Relaxed structures: P6/mmm SrAg5(10-10) on I41md TaP(001)

3 cells of SrAg5(10-10) on 7 of TaP(001), with [1-21-3] along [2-10]; the film is strained by +2.1% and −2.9% in the plane and +0.6% along its normal. The learned potential PET-MAD placed the film on the substrate, for up to three pairs of terminations. DFT then relaxed up to 6 Å on each side of the interface, with the rest of the substrate held and the rest of the film rigid, and the same atoms of each slab alone.

The interface (45 Ag, 35 P, 9 Sr and 35 Ta atoms), relaxed in r2SCAN+rVV10:
124
Lattice="3.3177 6.6354 0 -9.9531 3.3177 0 0 0 40.32" pbc="T T F"
P -1.655 1.647 6.614
P -8.29 4.965 6.614
P -4.973 4.965 6.614
P -1.655 4.965 6.614
P 1.663 4.965 6.614
P -4.973 8.282 6.614
P -1.655 8.282 6.614
Ta -6.629 3.304 7.529
Ta -3.311 3.304 7.529
Ta 0.007 3.305 7.529
Ta -6.629 6.622 7.529
Ta -3.311 6.622 7.529
Ta 0.007 6.622 7.529
Ta -6.629 9.94 7.529
P -3.315 1.648 9.468
P 0.003 1.648 9.468
P -6.633 4.966 9.468
P -3.315 4.966 9.468
P 0.003 4.966 9.468
P -6.633 8.284 9.468
P -3.315 8.284 9.468
Ta -8.293 3.307 10.434
Ta -4.976 3.307 10.434
Ta -1.658 3.307 10.434
Ta -8.293 6.625 10.434
Ta -4.976 6.625 10.434
Ta -1.658 6.625 10.434
Ta 1.66 6.625 10.434
P 0 0 12.309
P -6.635 3.318 12.309
P -3.318 3.318 12.309
P 0 3.318 12.309
P -6.635 6.635 12.309
P -3.318 6.635 12.309
P 0 6.635 12.309
Ta -4.977 1.659 13.253
Ta -1.659 1.659 13.253
Ta -8.294 4.976 13.253
Ta -4.976 4.976 13.253
Ta -1.659 4.976 13.253
Ta 1.659 4.976 13.253
Ta -4.976 8.294 13.253
P -8.297 3.318 15.143
P -4.978 3.316 15.142
P -1.662 3.316 15.142
P 1.659 3.319 15.142
P -4.978 6.635 15.141
P -1.664 6.633 15.142
P 1.658 6.635 15.142
Ta -3.326 1.652 16.097
Ta 0.003 1.662 16.096
Ta -6.638 4.981 16.093
Ta -3.318 4.979 16.1
Ta -0.003 4.977 16.097
Ta -6.637 8.289 16.103
Ta -3.32 8.289 16.095
P -1.66 1.655 17.977
P -8.299 5.01 18.023
P -4.965 5.024 17.997
P -1.663 4.974 17.996
P 1.656 4.977 17.992
P -4.99 8.247 18.006
P -1.669 8.254 18.023
Ta -6.634 3.324 18.717
Ta -9.921 3.336 18.829
Ta -3.36 3.288 18.819
Ta -0.002 3.321 18.907
Ta -6.647 6.608 18.933
Ta -0.005 6.631 18.904
Ta -3.318 6.655 18.946
Ag -2.004 4.724 20.729
Ag 1.968 5.188 20.721
Ag -1.681 1.655 20.759
Ag -4.749 5.189 20.996
Ag -5.271 7.977 21.054
Ag -6.684 3.268 21.303
Ag -4.14 2.486 21.488
Ag -9.23 4.044 21.541
Ag 0.141 3.501 21.775
Ag -0.175 6.405 21.767
Ag -7.197 6.023 22.015
Ag -2.826 7.143 22.05
Sr -2.322 4.302 23.827
Sr 2.233 5.538 23.84
Ag -5.024 6.582 23.796
Ag 0.562 2.075 23.993
Ag -0.662 7.797 23.988
Sr -6.683 3.271 24.157
Ag -1.707 1.609 25.58
Ag -7.236 6.033 25.58
Ag -2.813 7.139 25.58
Ag -4.195 2.439 26.409
Ag 0.229 3.545 26.409
Ag -9.172 4.098 26.41
Ag -4.748 5.204 26.41
Ag -0.324 6.31 26.41
Ag -5.301 7.968 26.409
Ag -6.684 3.268 27.238
Ag -2.26 4.374 27.238
Ag 2.164 5.48 27.238
Sr -1.706 1.609 28.891
Ag -4.472 3.821 28.891
Ag -0.048 4.927 28.891
Sr -7.236 6.033 28.891
Sr -2.812 7.139 28.891
Ag -5.578 9.35 28.891
Ag -6.685 3.268 30.511
Ag -2.262 4.374 30.511
Ag 2.162 5.48 30.511
Ag -4.197 2.444 31.36
Ag 0.226 3.55 31.36
Ag -9.172 4.089 31.358
Ag -4.748 5.195 31.358
Ag -0.325 6.301 31.358
Ag -5.303 7.973 31.36
Ag -1.712 1.613 32.16
Ag -7.241 6.037 32.16
Ag -2.817 7.143 32.16
Sr -6.68 3.272 33.746
Sr -2.257 4.378 33.746
Sr 2.167 5.484 33.746
Ag 0.503 2.163 33.792
Ag -5.026 6.587 33.792
Ag -0.603 7.692 33.792

The strained slab of P6/mmm SrAg5(10-10) alone (45 Ag and 9 Sr atoms), relaxed in r2SCAN+rVV10:
54
Lattice="3.3177 6.6354 0 -9.9531 3.3177 0 0 0 26.88" pbc="T T F"
Ag -6.698 3.26 6.958
Ag -2.274 4.365 6.958
Ag 2.149 5.471 6.958
Ag -4.212 2.462 7.686
Ag 0.213 3.567 7.686
Ag -9.185 4.058 7.687
Ag -4.761 5.164 7.686
Ag -0.337 6.27 7.686
Ag -5.317 7.991 7.686
Ag -1.721 1.602 8.378
Ag -7.251 6.024 8.378
Ag -2.827 7.13 8.377
Ag 0.492 2.154 10.09
Sr -6.691 3.261 10.09
Sr -2.267 4.368 10.091
Sr 2.156 5.474 10.09
Ag -5.037 6.577 10.09
Ag -0.614 7.683 10.09
Ag -1.72 1.601 11.714
Ag -7.25 6.025 11.714
Ag -2.826 7.131 11.714
Ag -4.208 2.431 12.543
Ag 0.215 3.537 12.543
Ag -9.185 4.09 12.544
Ag -4.761 5.196 12.544
Ag -0.338 6.302 12.544
Ag -5.314 7.961 12.543
Ag -6.697 3.26 13.373
Ag -2.273 4.366 13.373
Ag 2.15 5.472 13.373
Sr -1.72 1.601 15.025
Ag -4.485 3.813 15.025
Ag -0.061 4.919 15.025
Sr -7.249 6.025 15.025
Sr -2.826 7.131 15.025
Ag -5.591 9.343 15.025
Ag -6.699 3.26 16.645
Ag -2.275 4.366 16.645
Ag 2.148 5.472 16.645
Ag -4.211 2.436 17.494
Ag 0.213 3.542 17.494
Ag -9.185 4.081 17.492
Ag -4.762 5.187 17.492
Ag -0.338 6.293 17.492
Ag -5.316 7.965 17.494
Ag -1.725 1.605 18.294
Ag -7.254 6.029 18.294
Ag -2.831 7.135 18.294
Ag 0.49 2.155 19.926
Sr -6.694 3.265 19.881
Sr -2.27 4.371 19.881
Sr 2.154 5.477 19.881
Ag -5.04 6.579 19.926
Ag -0.616 7.685 19.926

The interface (45 Ag, 35 P, 9 Sr and 35 Ta atoms), relaxed in r2SCAN+rVV10:
124
Lattice="3.3177 6.6354 0 -9.9531 3.3177 0 0 0 40.96" pbc="T T F"
P -1.655 1.647 6.642
P -8.29 4.965 6.642
P -4.973 4.965 6.642
P -1.655 4.965 6.642
P 1.663 4.965 6.642
P -4.973 8.282 6.642
P -1.655 8.282 6.642
Ta -6.629 3.304 7.557
Ta -3.311 3.304 7.557
Ta 0.007 3.305 7.557
Ta -6.629 6.622 7.557
Ta -3.311 6.622 7.557
Ta 0.007 6.622 7.557
Ta -6.629 9.94 7.557
P -3.315 1.648 9.496
P 0.003 1.648 9.496
P -6.633 4.966 9.496
P -3.315 4.966 9.496
P 0.003 4.966 9.496
P -6.633 8.284 9.496
P -3.315 8.284 9.496
Ta -8.293 3.307 10.462
Ta -4.976 3.307 10.462
Ta -1.658 3.307 10.462
Ta -8.293 6.625 10.462
Ta -4.976 6.625 10.462
Ta -1.658 6.625 10.462
Ta 1.66 6.625 10.462
P 0 0 12.337
P -6.635 3.318 12.337
P -3.318 3.318 12.337
P 0 3.318 12.337
P -6.635 6.635 12.337
P -3.318 6.635 12.337
P 0 6.635 12.337
Ta -4.977 1.659 13.281
Ta -1.659 1.659 13.281
Ta -8.294 4.976 13.281
Ta -4.976 4.976 13.281
Ta -1.659 4.976 13.281
Ta 1.659 4.976 13.281
Ta -4.976 8.294 13.281
P -8.3 3.305 15.179
P -4.993 3.322 15.155
P -1.643 3.314 15.155
P 1.664 3.33 15.179
P -1.659 6.636 15.166
P 1.666 6.614 15.174
P -4.984 6.657 15.174
Ta 0.002 1.645 16.102
Ta -3.336 1.662 16.088
Ta -6.638 4.991 16.102
Ta -3.3 4.973 16.089
Ta 0.012 4.98 16.147
Ta -3.33 8.29 16.147
Ta -6.636 8.294 16.198
P -1.692 1.583 17.951
P -8.294 4.978 18.015
P -1.599 4.998 18.019
P -4.944 5.055 17.952
P -1.72 8.275 18.018
P 1.589 4.948 18.183
P -4.907 8.326 18.183
Ta -3.318 3.319 18.581
Ta -0.026 0.035 18.887
Ta -0.128 3.17 18.897
Ta -6.507 3.467 18.894
Ta -6.609 6.605 18.886
Ta -3.267 6.544 18.988
Ta -0.05 6.731 18.987
Ag -0.615 1.318 21.273
Ag -6.011 5.332 21.272
Ag -1.657 6.647 21.346
Sr 1.338 4.611 21.535
Sr -4.65 8.679 21.536
Sr -3.309 3.331 21.611
Ag -8.29 4.988 22.965
Ag -3.88 6.066 23.08
Ag 0.568 7.227 23.08
Ag -0.799 2.527 23.851
Ag -5.83 4.133 23.851
Ag -1.368 5.294 23.878
Ag 3.06 6.417 23.866
Ag -6.372 6.877 23.867
Ag -1.944 8.002 23.876
Ag -3.314 3.33 24.735
Ag 1.115 4.453 24.716
Ag -4.427 8.844 24.717
Ag -5.526 2.777 26.322
Ag -1.103 3.883 26.322
Sr -8.29 4.989 26.322
Sr -3.867 6.095 26.322
Sr 0.557 7.201 26.322
Ag -6.632 8.307 26.322
Ag -3.314 3.331 27.974
Ag 1.109 4.437 27.974
Ag -4.42 8.86 27.974
Ag -0.826 2.502 28.803
Ag -5.802 4.16 28.803
Ag -1.379 5.266 28.803
Ag 3.045 6.372 28.803
Ag -6.356 6.925 28.803
Ag -1.932 8.031 28.803
Ag -8.291 4.989 29.632
Ag -3.868 6.095 29.632
Ag 0.556 7.201 29.632
Ag -0.55 1.119 31.254
Sr -3.315 3.33 31.259
Sr 1.109 4.436 31.259
Ag -6.08 5.543 31.254
Ag -1.656 6.649 31.254
Sr -4.421 8.86 31.259
Ag -8.294 4.992 33.009
Ag -3.87 6.098 33.009
Ag 0.554 7.204 33.009
Ag -0.832 2.541 33.651
Ag -5.802 4.127 33.653
Ag -1.379 5.233 33.653
Ag 3.045 6.339 33.653
Ag -6.361 6.964 33.651
Ag -1.938 8.07 33.651
Ag -3.317 3.333 34.394
Ag 1.106 4.439 34.394
Ag -4.423 8.862 34.394

The strained slab of P6/mmm SrAg5(10-10) alone (45 Ag and 9 Sr atoms), relaxed in r2SCAN+rVV10:
54
Lattice="3.3177 6.6354 0 -9.9531 3.3177 0 0 0 26.88" pbc="T T F"
Ag -0.546 1.126 6.96
Sr -3.31 3.338 6.961
Sr 1.115 4.447 6.962
Ag -6.077 5.542 6.959
Ag -1.651 6.658 6.959
Sr -4.412 8.871 6.965
Ag -8.289 5.001 8.591
Ag -3.864 6.101 8.586
Ag 0.559 7.209 8.59
Ag -0.827 2.52 9.379
Ag -5.8 4.159 9.381
Ag -1.375 5.264 9.379
Ag 3.05 6.371 9.38
Ag -6.353 6.945 9.374
Ag -1.931 8.049 9.378
Ag -3.312 3.339 10.222
Ag 1.113 4.442 10.222
Ag -4.417 8.867 10.224
Ag -5.523 2.784 11.858
Ag -1.1 3.89 11.858
Sr -8.287 4.996 11.858
Sr -3.864 6.102 11.858
Sr 0.56 7.208 11.858
Ag -6.629 8.313 11.858
Ag -3.311 3.337 13.51
Ag 1.112 4.443 13.51
Ag -4.417 8.866 13.51
Ag -0.823 2.508 14.339
Ag -5.799 4.166 14.339
Ag -1.376 5.272 14.339
Ag 3.048 6.378 14.339
Ag -6.352 6.931 14.339
Ag -1.929 8.037 14.339
Ag -8.288 4.995 15.168
Ag -3.864 6.101 15.168
Ag 0.559 7.207 15.168
Ag -0.547 1.125 16.79
Sr -3.312 3.336 16.795
Sr 1.112 4.442 16.795
Ag -6.077 5.549 16.79
Ag -1.653 6.655 16.79
Sr -4.418 8.866 16.795
Ag -8.29 4.998 18.545
Ag -3.867 6.104 18.545
Ag 0.557 7.21 18.545
Ag -0.829 2.547 19.188
Ag -5.799 4.133 19.189
Ag -1.376 5.239 19.189
Ag 3.048 6.345 19.189
Ag -6.358 6.971 19.188
Ag -1.934 8.076 19.188
Ag -3.314 3.339 19.93
Ag 1.109 4.445 19.93
Ag -4.42 8.868 19.93
